Relaxed crystal structures

Th3Pt (Cmcm), relaxed in r2SCAN:
{"group": "Cmcm", "cell": {"a": 3.773, "b": 12.003, "c": 10.213}, "sites": [["Th", "4c", 0, 0.0863, 0.25], ["Th", "8f", 0, 0.3648, 0.0505], ["Pt", "4c", 0, 0.7839, 0.25]]}

Ca2RhPtP2 (Pmc21), relaxed in r2SCAN:
{"group": "Pmc2_1", "cell": {"a": 4.302, "b": 8.278, "c": 6.552}, "sites": [["Ca", "2a", 0, 0.0888, 0], ["Ca", "2a", 0, 0.3675, 0.4458], ["Rh", "2b", 0.5, 0.1557, 0.6888], ["Pt", "2b", 0.5, 0.337, 0.0825], ["P", "2b", 0.5, 0.117, 0.3258], ["P", "2b", 0.5, 0.4186, 0.7511]]}

Ca2RhPtP2 (Pmc21), relaxed in r2SCAN:
{"group": "Pmc2_1", "cell": {"a": 4.116, "b": 7.491, "c": 6.83}, "sites": [["Ca", "2a", 0, 0.4316, 0.02], ["Ca", "2b", 0.5, 0.0672, 0.9918], ["Rh", "2a", 0, 0.8163, 0.1467], ["Pt", "2b", 0.5, 0.6852, 0.8518], ["P", "2a", 0, 0.1311, 0.2954], ["P", "2b", 0.5, 0.3513, 0.713]]}

PtCuGa4 (P4/mmm), relaxed in PBEsol:
{"group": "P4/mmm", "cell": {"a": 4.146, "c": 5.791}, "sites": [["Pt", "1a", 0, 0, 0], ["Cu", "1d", 0.5, 0.5, 0.5], ["Ga", "4i", 0, 0.5, 0.2583]]}

Ca3La3Pt4 (Amm2), relaxed in r2SCAN:
{"group": "Amm2", "cell": {"a": 4.102, "b": 11.188, "c": 11.392}, "sites": [["Ca", "2a", 0, 0, 0], ["Ca", "4e", 0.5, 0.2434, 0.0876], ["La", "2a", 0, 0, 0.6843], ["La", "4d", 0, 0.1596, 0.3393], ["Pt", "2b", 0.5, 0, 0.2061], ["Pt", "2b", 0.5, 0, 0.4816], ["Pt", "4e", 0.5, 0.1396, 0.8348]]}

Th3Pt (Pnma), relaxed in r2SCAN:
{"group": "Pnma", "cell": {"a": 7.18, "b": 10.184, "c": 6.393}, "sites": [["Th", "4c", 0.0419, 0.25, 0.8449], ["Th", "8d", 0.1893, 0.0576, 0.3667], ["Pt", "4c", 0.8861, 0.25, 0.3973]]}
